Relaxed structures from a DFT study of these cases:
- W on Ga's site near the interface of amorphous Al2O3 on amorphous InGaZnO4
- W on Ga's site with added H near the interface of amorphous Al2O3 on amorphous InGaZnO4

They can include metastable forms and reference structures, such as a clean host or a free molecule. Learned potentials proposed many of the starting structures, and made any amorphous part.

A periodic cell (Al52Ga19In20O158WZn20, charge +2, net moment 1 μB), relaxed in HSE06:
270
Lattice="11 0 0 0 11 0 0 0 25.6374" pbc="T T T"
O 7.569 9.47 0.228
O 0.259 9.92 0.243
Ga 8.316 3.753 0.292
In 2.591 3.953 0.503
O 5.69 7.198 0.647
Zn 6.941 0.236 0.703
Zn 3.545 0.562 0.693
In 9.4 9.091 1.031
Ga 5.691 5.313 1.053
O 8.994 5.33 1.056
In 10.958 6.145 1.133
In 3.579 7.518 1.082
O 1.399 7.727 1.141
O 5.838 3.243 1.17
O 3.842 5.393 1.327
O 9.091 2.691 1.614
Zn 10.998 2.909 1.62
O 0.392 0.976 1.734
O 3.062 2.21 1.681
O 3.304 9.887 1.688
Zn 1.433 9.659 1.834
O 0.917 4.503 2.183
O 5.815 0.317 2.379
O 8.751 10.615 2.443
O 9.62 7.559 2.508
Ga 5.769 2.144 2.563
O 6.376 5.599 2.848
Zn 8.429 5.826 2.881
Ga 10.315 0.333 3.05
O 4.262 7.734 3.082
Ga 2.827 2.042 3.474
Zn 8.828 2.908 3.498
O 0.348 9.757 3.48
In 4.198 9.919 3.561
O 1.011 6.737 3.733
O 7.121 2.148 3.83
O 4.579 2.725 3.882
Zn 4.943 4.732 3.919
Ga 10.694 8.003 3.939
Ga 1.311 4.899 3.967
In 7.317 10.947 4.092
O 9.312 4.597 4.236
Zn 2.836 7.14 4.235
In 5.996 7.37 4.247
O 2.893 0.445 4.372
O 1.604 3.045 4.351
O 10.075 1.488 4.465
O 5.968 9.426 4.468
O 3.177 5.215 4.579
O 7.869 6.963 4.985
Zn 1.495 10.168 5.036
O 2.888 8.85 5.117
Ga 5.754 2.491 5.447
O 8.688 10.097 5.447
O 6.146 4.313 5.511
Zn 0.125 2.967 5.644
O 10.602 8.184 5.739
O 6.586 0.952 5.927
O 0.835 4.941 5.915
In 8.244 5.074 5.903
O 5.02 6.875 6.083
In 9.716 0.558 6.42
In 2.774 4.116 6.387
In 8.608 8.279 6.517
O 4.178 2.448 6.557
Zn 0.249 6.592 6.684
O 0.725 10.76 6.728
Zn 2.812 0.977 6.831
In 3.82 8.301 6.896
O 9.78 2.6 7.049
O 1.535 2.55 7.136
O 4.162 10.416 7.191
Zn 5.64 5.389 7.257
O 9.358 6.38 7.323
O 1.683 7.738 7.606
In 6.345 10.895 7.638
O 7.481 4.438 7.736
O 7.058 8.916 7.798
Ga 0.744 9.338 7.91
O 8.429 0.455 8.121
O 3.975 4.55 8.097
In 8.111 2.586 8.461
Ga 4.377 2.69 8.499
O 6.087 1.943 8.603
In 0.254 3.002 8.732
O 10.102 9.08 8.744
Zn 8.6 5.554 8.941
O 3.266 1.191 8.979
O 4.169 8.372 8.997
Ga 3.81 10.28 9.043
O 5.902 6.127 9.118
O 1.935 9.809 9.326
In 6.291 8.119 9.521
O 9.478 3.846 9.621
Zn 2.145 7.649 9.564
O 10.912 1.19 9.694
O 5.54 10.529 9.794
In 9.354 10.899 9.929
O 1.652 3.841 10.028
Ga 4.575 5.251 10.043
Zn 1.661 0.601 10.056
O 8.295 7.043 10.231
O 4.522 3.375 10.342
Ga 9.948 7.926 10.279
O 0.424 6.886 10.387
Zn 6.115 1.44 10.518
O 8.088 1.522 10.56
O 3.128 6.389 10.665
Ga 2.909 3.027 11.21
O 9.743 9.425 11.382
In 1.114 5.233 11.52
In 9.202 2.873 11.616
O 2.285 1.376 11.706
Zn 7.39 6.037 11.749
Ga 4.228 7.458 11.727
O 5.857 8.561 11.659
O 5.393 5.847 11.752
O 3.31 9.201 11.813
Zn 4.95 10.346 11.817
O 5.308 1.15 12.229
O 0.02 3.339 12.338
O 8.181 4.469 12.43
O 2.826 4.298 12.525
O 10.243 0.742 12.821
Ga 0.964 1.454 12.972
Ga 10.46 9.854 13.063
Zn 4.466 4.841 13.347
O 7.712 7.398 13.279
O 0.708 8.363 13.299
Ga 2.342 9.305 13.325
O 0.343 5.584 13.43
O 4.394 7.485 13.593
Ga 5.987 1.922 13.71
W 6.229 8.195 13.697
O 7.848 2.092 13.796
O 5.915 3.74 13.939
O 1.421 10.78 13.93
Al 0.071 3.968 14.131
Al 7.77 3.993 14.09
O 6.209 10.006 14.175
O 1.046 2.507 14.391
Al 0.593 6.967 14.414
O 9.485 9.911 14.598
In 9.303 1.047 14.914
O 9.442 3.762 14.88
O 3.079 9.152 15.034
O 7.446 5.463 15.153
O 2.053 6.671 15.309
O 5.352 1.381 15.396
O 4.204 5.651 15.378
O 10.209 7.166 15.447
Al 3.715 7.454 15.402
O 5.831 7.581 15.537
Al 1.951 10.374 15.744
Al 6.19 10.861 15.763
O 3.118 3.368 15.857
O 0.703 4.285 15.989
Al 2.485 5.022 16.018
Al 5.847 5.648 16.007
Al 9.86 8.874 15.963
Al 1.454 2.508 16.12
Al 8.697 6.406 16.055
O 7.825 0.263 16.286
O 2.256 0.961 16.322
O 0.457 9.574 16.397
O 10.556 1.862 16.484
Al 4.624 2.703 16.452
O 8.308 8.145 16.48
Al 9.818 3.54 16.711
O 5.772 4.031 16.856
O 5.561 9.691 16.902
Al 6.652 8.2 17.082
O 8.978 5.116 17.244
O 8.108 2.775 17.277
O 3.848 7.632 17.287
O 6.681 6.321 17.514
O 2.716 10.092 17.638
Al 7.321 4.294 17.695
Al 7.913 1.124 17.841
O 2.462 5.244 17.784
O 4.305 1.86 17.948
Al 4.18 9.252 17.897
O 1.566 2.577 18.055
Al 0.95 9.541 18.137
Al 2.638 1.011 18.168
Al 2.716 6.839 18.415
O 10.365 3.498 18.514
O 1.371 7.913 18.605
O 6.503 0.507 18.696
Al 10.919 1.773 18.68
Al 1.184 4.293 18.676
O 10.224 9.078 18.692
O 0.915 0.197 18.83
O 9.358 0.795 18.786
O 6.813 8.46 18.826
O 0.154 5.724 18.981
Al 9.498 5.013 19.285
Al 7.25 6.729 19.255
O 7.519 4.681 19.408
O 8.978 6.784 19.416
Al 10.702 7.418 19.364
Al 5.115 1.462 19.509
O 4.562 9.291 19.655
Al 9.483 10.299 19.723
O 3.346 0.817 19.898
Al 6.393 9.941 19.862
O 3.506 6.69 19.973
O 1.95 4.214 20.348
O 5.978 6.344 20.421
O 0.498 1.908 20.455
O 5.98 2.761 20.484
O 7.998 10.202 20.574
Al 1 0.189 20.748
Al 6.167 4.574 20.839
Al 4.881 7.728 20.791
O 5.56 0.311 20.918
O 2.059 9.728 20.863
O 9.811 4.654 21.001
Al 3.758 10.409 20.993
Al 2.986 5.448 21.107
O 0.112 7.456 21.081
O 10.458 10.396 21.129
Al 1.345 2.987 21.493
O 6.226 8.765 21.489
O 4.406 4.547 21.684
Al 6.606 1.627 21.843
Al 1.667 8.161 21.812
Al 0.088 5.753 21.865
O 3.633 8.264 22.016
O 1.864 6.278 22.175
Al 7.606 9.609 22.189
O 8.262 2.323 22.265
O 7.2 4.829 22.339
Al 8.871 4.165 22.421
O 2.724 2.427 22.512
O 1.02 0.47 22.555
O 0.524 3.987 22.657
O 3.871 10.912 22.792
Al 4.161 3.336 22.945
Al 10.626 10.245 22.904
O 7.004 0.099 23.045
O 9.082 9.07 23.019
O 9.812 5.912 23.132
O 5.615 2.354 23.156
Al 2.483 0.841 23.333
O 0.789 8.866 23.302
O 5.049 6.472 23.599
Al 6.59 5.767 23.718
Al 4.16 7.935 23.651
Al 9.301 7.448 23.773
Al 5.359 10.848 23.765
Al 8.701 1.706 23.88
O 10.006 0.533 24.199
O 9.339 3.521 24.198
O 7.597 7.167 24.197
Al 0.123 3.936 24.333
O 5.375 9.14 24.259
O 4.073 3.467 24.704
O 2.85 8.073 24.793
O 2.147 0.528 24.989
Al 5.725 2.635 25.038
Al 1.056 8.409 25.029
O 6.705 4.623 25.109
O 7.513 1.965 25.195
O 1.023 5.138 25.226
O 10.287 7.666 25.237
Al 6.562 8.218 25.193
O 5.207 0.809 25.266
O 0.601 2.58 25.346
Al 0.44 0.754 25.504

A periodic cell (Al52Ga19In20O158WZn20, charge +1), relaxed in HSE06:
270
Lattice="11 0 0 0 11 0 0 0 25.6374" pbc="T T T"
O 7.569 9.463 0.223
O 0.271 9.927 0.226
Ga 8.303 3.768 0.297
In 2.566 3.938 0.478
O 5.674 7.182 0.638
Zn 6.957 0.241 0.696
Zn 3.551 0.562 0.693
Ga 5.659 5.279 1.021
In 9.416 9.104 1.019
O 5.821 3.222 1.136
O 8.958 5.351 1.06
In 10.939 6.153 1.109
In 3.534 7.493 1.083
O 1.38 7.733 1.116
O 3.815 5.38 1.268
O 9.109 2.697 1.572
O 3.32 9.854 1.612
O 0.392 0.974 1.737
O 3.055 2.217 1.656
Zn 0.014 2.91 1.656
Zn 1.451 9.665 1.83
O 0.901 4.54 2.165
O 5.794 0.307 2.338
O 8.782 10.614 2.412
Ga 5.741 2.139 2.544
O 9.703 7.559 2.456
O 6.339 5.516 2.791
Zn 8.468 5.82 2.913
Ga 10.347 0.297 3.079
O 4.188 7.713 3.062
Ga 2.788 2.044 3.454
Zn 8.829 2.862 3.465
O 0.424 9.759 3.502
In 4.197 9.9 3.501
O 7.121 2.125 3.761
O 1.127 6.783 3.752
O 4.551 2.706 3.861
Zn 4.928 4.713 3.949
Ga 10.769 7.997 3.899
Ga 1.326 4.93 3.955
In 6.013 7.317 4.014
In 7.294 10.963 4.055
O 2.874 0.402 4.236
O 9.35 4.524 4.236
O 1.545 3.051 4.288
O 10.074 1.484 4.449
O 5.987 9.366 4.375
Zn 2.92 7.144 4.466
O 3.168 5.186 4.606
O 7.9 6.878 4.722
Zn 1.605 10.128 5.105
O 3.073 8.887 5.235
O 8.703 10.136 5.347
Ga 5.672 2.474 5.449
O 6.156 4.262 5.474
Zn 0.057 3.03 5.599
O 10.502 8.159 5.667
O 6.493 0.928 5.852
O 0.788 4.97 5.886
In 8.204 5.023 5.85
O 5.099 6.779 5.878
In 8.467 8.271 6.271
In 9.733 0.539 6.405
In 2.72 4.189 6.445
O 4.108 2.512 6.551
Zn 0.107 6.593 6.692
O 0.718 10.731 6.736
In 4.532 8.534 6.753
Zn 2.713 1.057 6.955
O 9.754 2.572 7.035
O 1.456 2.609 7.104
Zn 5.673 5.414 7.221
O 9.162 6.426 7.225
O 4.175 10.615 7.206
O 6.688 8.91 7.315
O 1.443 7.648 7.641
In 6.31 0.004 7.661
O 7.465 4.387 7.699
Ga 0.704 9.296 7.945
O 8.381 0.433 8.068
O 4.02 4.612 8.104
In 8.107 2.564 8.462
Ga 4.36 2.733 8.491
O 6.062 1.971 8.576
In 0.216 2.949 8.743
O 4.159 8.407 8.835
O 10.078 9.063 8.814
Zn 8.512 5.568 8.901
O 3.129 1.358 8.984
Ga 3.717 10.266 9
O 6.06 6.224 9.054
O 1.9 9.881 9.298
Zn 2.316 7.514 9.352
In 6.683 8.288 9.46
O 9.468 3.833 9.594
O 10.744 1.178 9.786
O 5.26 10.725 9.917
In 9.157 10.764 9.944
O 1.63 3.833 10.013
Ga 4.746 5.319 9.988
Zn 1.536 0.613 10.055
O 4.595 3.418 10.349
O 8.586 6.835 10.37
Ga 10.099 7.908 10.352
O 0.62 6.931 10.465
Zn 6.026 1.521 10.57
O 8 1.537 10.564
O 3.283 6.382 10.603
Ga 2.927 3.021 11.126
In 9.235 2.856 11.537
In 1.154 5.238 11.52
O 9.866 9.413 11.455
O 2.272 1.38 11.689
O 5.514 5.93 11.747
Ga 4.265 7.479 11.72
Zn 7.522 6.053 11.803
O 3.233 9.134 11.808
Zn 4.664 10.48 11.77
O 5.773 8.744 12.003
O 5.251 1.181 12.343
O 0.029 3.318 12.347
O 2.861 4.288 12.478
O 8.19 4.403 12.466
O 10.214 0.786 12.918
Ga 0.947 1.494 12.951
Ga 10.495 9.882 13.118
Zn 4.534 4.831 13.207
Ga 2.307 9.237 13.339
O 7.663 7.509 13.398
O 0.691 8.327 13.388
O 0.368 5.552 13.459
O 4.4 7.476 13.62
Ga 5.952 1.934 13.8
W 6.192 8.347 13.767
O 7.792 2.074 13.946
O 1.405 10.755 13.911
O 5.896 3.764 14.001
Al 0.071 3.943 14.13
Al 7.782 3.951 14.119
O 1.065 2.501 14.411
O 6.417 10.005 14.397
Al 0.582 6.927 14.459
O 9.493 9.912 14.643
O 9.459 3.743 14.909
In 9.319 1.046 14.953
O 3.09 9.147 15.044
O 7.457 5.449 15.164
O 4.191 5.646 15.429
O 2.042 6.658 15.36
Al 3.7 7.43 15.417
O 5.356 1.373 15.498
O 10.204 7.146 15.496
O 5.803 7.576 15.504
Al 1.941 10.368 15.726
O 3.116 3.353 15.891
O 0.701 4.268 16.036
Al 2.497 5.009 16.042
Al 5.843 5.588 15.985
Al 9.86 8.865 15.989
Al 6.246 10.927 15.96
Al 1.456 2.495 16.141
Al 8.685 6.4 16.075
O 2.255 0.943 16.334
O 7.899 0.259 16.394
O 0.469 9.561 16.409
O 10.575 1.857 16.534
Al 4.61 2.703 16.506
O 8.288 8.139 16.484
Al 9.854 3.55 16.727
O 5.779 4.01 16.888
O 5.559 9.66 16.937
Al 6.639 8.169 17.098
O 8.13 2.782 17.315
O 8.982 5.116 17.265
O 3.85 7.623 17.306
O 6.668 6.314 17.498
Al 7.331 4.291 17.707
O 2.721 10.089 17.666
O 2.475 5.229 17.81
Al 7.945 1.153 17.915
Al 4.17 9.234 17.922
O 4.286 1.857 17.992
O 1.579 2.566 18.078
Al 0.961 9.538 18.144
Al 2.631 0.992 18.19
Al 2.715 6.829 18.428
O 10.38 3.502 18.535
O 1.373 7.909 18.614
O 6.491 0.505 18.681
Al 10.931 1.774 18.687
Al 1.186 4.287 18.683
O 10.224 9.078 18.692
O 0.914 0.19 18.839
O 6.813 8.439 18.838
O 9.373 0.816 18.857
O 0.16 5.727 18.979
Al 9.508 5.015 19.286
Al 7.25 6.712 19.263
O 7.516 4.69 19.414
O 8.979 6.784 19.418
Al 10.704 7.416 19.366
Al 5.104 1.446 19.536
O 4.566 9.276 19.67
Al 9.493 10.292 19.739
O 3.338 0.792 19.927
Al 6.391 9.921 19.872
O 3.503 6.689 19.988
O 1.94 4.216 20.359
O 5.972 6.332 20.421
O 0.503 1.903 20.463
O 5.992 2.747 20.481
O 7.999 10.19 20.571
Al 1.005 0.185 20.754
Al 6.163 4.562 20.84
Al 4.886 7.714 20.808
O 5.571 0.296 20.918
O 2.045 9.709 20.856
O 9.812 4.651 20.999
Al 3.747 10.371 21.013
Al 2.983 5.443 21.113
O 0.107 7.448 21.084
O 10.463 10.39 21.142
Al 1.341 2.983 21.5
O 6.235 8.749 21.491
O 4.404 4.529 21.665
Al 6.616 1.613 21.849
Al 1.658 8.158 21.817
Al 0.087 5.748 21.87
O 3.637 8.287 22.015
O 1.865 6.279 22.18
Al 7.607 9.603 22.192
O 8.269 2.317 22.265
O 7.199 4.824 22.33
Al 8.871 4.168 22.421
O 2.724 2.425 22.504
O 1.03 0.466 22.555
O 0.518 3.986 22.658
O 3.871 10.907 22.792
Al 4.164 3.328 22.934
Al 10.63 10.25 22.916
O 6.997 0.087 23.039
O 9.082 9.071 23.017
O 5.618 2.352 23.141
O 9.794 5.912 23.12
Al 2.489 0.845 23.336
O 0.79 8.87 23.295
O 5.04 6.461 23.543
Al 6.582 5.765 23.705
Al 4.157 7.925 23.65
Al 9.288 7.447 23.767
Al 5.357 10.83 23.766
Al 8.714 1.718 23.888
O 10.013 0.541 24.197
O 9.335 3.526 24.195
O 7.583 7.167 24.186
Al 0.116 3.933 24.336
O 5.375 9.124 24.254
O 4.067 3.459 24.685
O 2.839 8.049 24.771
O 2.151 0.541 24.987
Al 5.72 2.619 25.023
Al 1.054 8.409 25.023
O 6.695 4.615 25.084
O 5.204 0.802 25.246
O 7.51 1.956 25.182
O 1.007 5.151 25.201
O 10.28 7.673 25.211
Al 6.557 8.211 25.206
O 0.609 2.589 25.351
Al 0.449 0.762 25.519

A periodic cell (Al52Ga19HIn20O158WZn20, charge +2), relaxed in r2SCAN:
271
Lattice="11 0 0 0 11 0 0 0 25.6374" pbc="T T T"
O 7.581 9.488 0.246
Ga 8.302 3.738 0.304
O 0.276 9.93 0.275
In 2.591 3.954 0.501
Zn 6.938 0.254 0.671
Zn 3.561 0.522 0.673
O 5.72 7.197 0.667
Ga 5.714 5.31 1.067
O 9.007 5.305 1.076
In 3.601 7.517 1.078
In 9.414 9.091 1.069
O 5.876 3.236 1.174
In 10.968 6.149 1.15
O 1.409 7.722 1.151
O 3.861 5.385 1.355
O 3.128 2.192 1.639
O 9.077 2.638 1.607
Zn 10.973 2.908 1.632
O 3.346 9.822 1.632
O 0.433 0.991 1.775
Zn 1.472 9.638 1.847
O 0.942 4.466 2.172
O 5.828 0.271 2.362
Ga 5.771 2.103 2.545
O 9.637 7.535 2.549
O 8.806 10.589 2.514
O 6.431 5.57 2.863
Zn 8.475 5.79 2.91
Ga 10.377 0.324 3.1
O 4.35 7.707 3.093
Ga 2.858 2.009 3.421
Zn 8.833 2.855 3.494
O 0.385 9.725 3.489
In 4.306 9.889 3.499
O 1.038 6.707 3.717
O 7.13 2.092 3.816
O 4.6 2.705 3.88
Zn 4.984 4.718 3.921
Ga 1.317 4.861 3.951
Ga 10.729 7.978 3.98
O 9.374 4.527 4.223
Zn 2.872 7.117 4.186
In 7.417 10.918 4.154
O 2.961 0.389 4.252
In 6.108 7.343 4.268
O 1.655 2.988 4.357
O 10.068 1.441 4.535
O 6.041 9.411 4.521
O 3.202 5.194 4.552
O 7.984 6.923 5.038
Zn 1.594 10.181 4.97
O 2.943 8.821 5.084
Ga 5.79 2.426 5.43
O 6.194 4.245 5.5
Zn 0.086 2.896 5.615
O 8.732 10.042 5.601
O 10.734 8.149 5.797
O 0.814 4.844 5.857
In 8.319 4.989 5.921
O 6.736 0.969 5.982
O 5.138 6.798 6.096
In 2.773 3.977 6.273
O 4.179 2.314 6.533
In 9.759 0.495 6.603
Zn 0.319 6.475 6.685
In 8.736 8.213 6.674
O 0.851 10.736 6.687
In 3.889 8.226 6.837
Zn 2.714 0.885 6.909
O 1.492 2.503 7.127
O 9.737 2.57 7.087
Zn 5.729 5.312 7.234
O 4.253 10.344 7.205
O 9.446 6.237 7.338
O 1.807 7.559 7.538
In 6.412 10.793 7.611
Ga 0.794 9.149 7.682
O 7.478 4.395 7.767
O 7.026 8.802 7.837
O 3.987 4.477 7.971
O 8.444 0.35 8.329
Ga 4.391 2.539 8.452
In 8.069 2.528 8.511
O 10.15 8.854 8.468
O 6.058 1.746 8.63
In 0.248 3.017 8.746
O 3.201 1.116 8.951
Zn 8.613 5.522 8.98
O 4.162 8.23 8.956
Ga 3.791 10.169 9.026
O 1.921 9.699 9.17
O 5.93 5.942 9.262
Zn 2.241 7.59 9.537
In 6.246 7.975 9.528
O 10.861 1.171 9.631
O 9.499 3.874 9.646
Ga 4.363 5.14 9.718
Zn 1.543 0.437 9.944
O 1.712 3.839 10.006
Ga 10.145 7.945 10.116
O 5.304 10.408 10.069
O 4.51 3.34 10.248
O 8.465 7.087 10.2
In 9.258 0.041 10.333
O 0.581 6.832 10.345
Zn 6.101 1.21 10.579
O 7.974 1.735 10.598
O 3.3 6.272 10.728
Ga 2.938 2.907 11.127
O 10.188 9.415 11.251
O 2.3 1.229 11.615
In 9.129 3.051 11.643
In 1.185 5.211 11.571
O 7.504 10.142 11.639
O 5.954 7.739 11.654
O 3.104 9.179 11.665
Ga 4.109 7.536 11.843
Zn 4.15 10.759 11.862
Zn 7.896 6.444 11.955
O 5.128 1.303 12.264
O 0.011 3.368 12.308
O 2.784 4.082 12.52
O 8.137 4.683 12.452
O 10.189 0.747 12.576
Ga 0.916 1.42 12.858
W 6.818 9.189 12.933
H 5.083 9.434 12.959
Ga 10.625 9.866 13.049
O 7.946 7.858 13.299
O 0.616 8.257 13.39
Ga 2.339 8.953 13.367
O 0.411 5.551 13.503
O 3.415 7.292 13.474
Ga 5.961 1.997 13.706
O 7.817 2.2 13.687
O 1.361 10.676 13.767
O 5.836 3.83 13.881
Zn 3.992 4.41 13.882
Al 0.036 3.939 14.128
Al 7.703 4.105 14.079
O 6.658 10.324 14.312
O 0.889 2.381 14.368
O 9.51 10.038 14.506
Al 0.544 6.924 14.552
In 9.279 1.144 14.876
O 9.392 3.747 14.857
O 7.421 5.57 15.079
O 3.079 9.232 15.067
O 5.37 1.5 15.423
O 4.069 5.647 15.407
Al 3.7 7.495 15.359
O 5.595 7.577 15.447
O 10.11 7.215 15.49
O 1.927 6.752 15.587
Al 1.887 10.406 15.645
O 3.078 3.405 15.736
Al 6.235 0.034 15.915
Al 5.787 5.792 15.877
Al 9.775 8.963 15.891
O 0.668 4.263 15.958
Al 1.371 2.494 16.101
Al 2.387 5.079 16.104
Al 8.567 6.528 16.101
O 7.9 0.379 16.349
O 2.225 0.98 16.262
O 8.183 8.303 16.383
O 0.395 9.646 16.351
O 10.513 1.905 16.522
Al 4.593 2.795 16.463
Al 9.769 3.596 16.718
O 5.724 4.143 16.784
O 5.461 9.791 16.835
Al 6.486 8.257 16.902
O 8.967 5.181 17.208
O 8.058 2.875 17.273
O 3.828 7.66 17.331
O 6.748 6.372 17.408
Al 7.266 4.415 17.64
O 2.667 10.151 17.663
Al 7.916 1.243 17.892
O 4.25 1.943 17.935
O 2.443 5.222 17.854
Al 4.123 9.292 17.878
O 1.541 2.604 18.029
Al 2.598 1.03 18.148
Al 0.905 9.588 18.09
Al 2.664 6.873 18.405
O 10.338 3.547 18.518
O 6.453 0.577 18.628
O 1.322 7.961 18.583
Al 10.89 1.819 18.683
Al 1.14 4.311 18.729
O 6.703 8.521 18.7
O 10.184 9.136 18.672
O 0.862 0.235 18.824
O 9.321 0.892 18.861
O 0.122 5.767 18.99
Al 7.205 6.839 19.179
Al 9.447 5.072 19.27
Al 10.672 7.474 19.348
O 7.489 4.741 19.368
O 8.934 6.859 19.384
Al 5.079 1.528 19.492
O 4.516 9.346 19.648
Al 9.46 10.347 19.714
Al 6.351 9.973 19.801
O 3.314 0.877 19.887
O 3.435 6.735 19.981
O 5.936 6.397 20.346
O 1.916 4.234 20.38
O 0.479 1.948 20.453
O 5.971 2.81 20.462
O 7.958 10.199 20.52
Al 0.968 0.222 20.741
Al 6.161 4.635 20.797
Al 4.828 7.766 20.757
O 5.549 0.358 20.878
O 2.039 9.769 20.87
O 9.774 4.708 20.985
Al 3.735 10.467 20.969
Al 2.955 5.481 21.115
O 0.088 7.5 21.073
O 10.421 10.437 21.136
Al 1.323 2.998 21.52
O 6.193 8.779 21.459
O 4.394 4.591 21.668
Al 6.595 1.66 21.822
Al 1.652 8.19 21.81
Al 0.057 5.789 21.855
O 3.607 8.268 22.024
Al 7.584 9.616 22.148
O 1.825 6.296 22.194
O 8.26 2.344 22.257
O 7.187 4.867 22.314
Al 8.861 4.191 22.415
O 2.72 2.462 22.528
O 1.004 0.514 22.554
O 0.467 3.991 22.662
O 3.866 10.935 22.775
Al 4.162 3.382 22.937
Al 10.607 10.27 22.906
O 6.986 0.108 23.012
O 9.058 9.088 23.007
O 5.617 2.395 23.14
O 9.794 5.934 23.139
Al 2.478 0.864 23.331
O 0.775 8.898 23.309
O 5.029 6.46 23.625
Al 4.151 7.931 23.647
Al 6.584 5.777 23.716
Al 5.353 10.842 23.749
Al 9.288 7.473 23.778
Al 8.707 1.719 23.873
O 10.003 0.539 24.218
O 9.323 3.531 24.212
O 7.588 7.179 24.205
Al 0.107 3.95 24.347
O 5.371 9.139 24.264
O 4.081 3.495 24.704
O 2.841 8.075 24.788
O 2.148 0.531 24.988
Al 5.724 2.651 25.025
Al 1.055 8.418 25.032
O 6.709 4.621 25.101
O 5.204 0.817 25.243
O 7.506 1.954 25.184
O 1.023 5.159 25.221
O 10.279 7.68 25.248
Al 6.569 8.234 25.209
O 0.597 2.59 25.363
Al 0.448 0.759 25.526
